Relaxed structures from a DFT study of gaseous C2H5F; name: fluoroethane

They can include metastable forms and fragments. An ion may have rearranged or come apart. Learned potentials proposed many of the starting structures.

The neutral form of the molecule with SMILES CCF (2 C, 1 F and 5 H atoms, singlet), relaxed in ωB97X-D3(BJ):
8
pbc="F F F"
C -0.769 -0.092 -0.026
C 0.738 0.024 -0.02
F 1.124 1.135 0.73
H -1.22 0.799 -0.467
H -1.072 -0.963 -0.613
H -1.148 -0.21 0.991
H 1.137 0.16 -1.03
H 1.21 -0.853 0.434

The cation of the molecule with SMILES CCF (2 C, 1 F and 5 H atoms, charge +1, doublet), relaxed in ωB97X-D3(BJ):
8
pbc="F F F"
C -0.944 -0.111 -0.003
C 0.927 0.061 -0.03
F 1.176 1.109 0.681
H -1.225 0.839 -0.453
H -1.039 -1.004 -0.619
H -1.105 -0.222 1.067
H 1.043 0.212 -1.107
H 1.167 -0.884 0.464
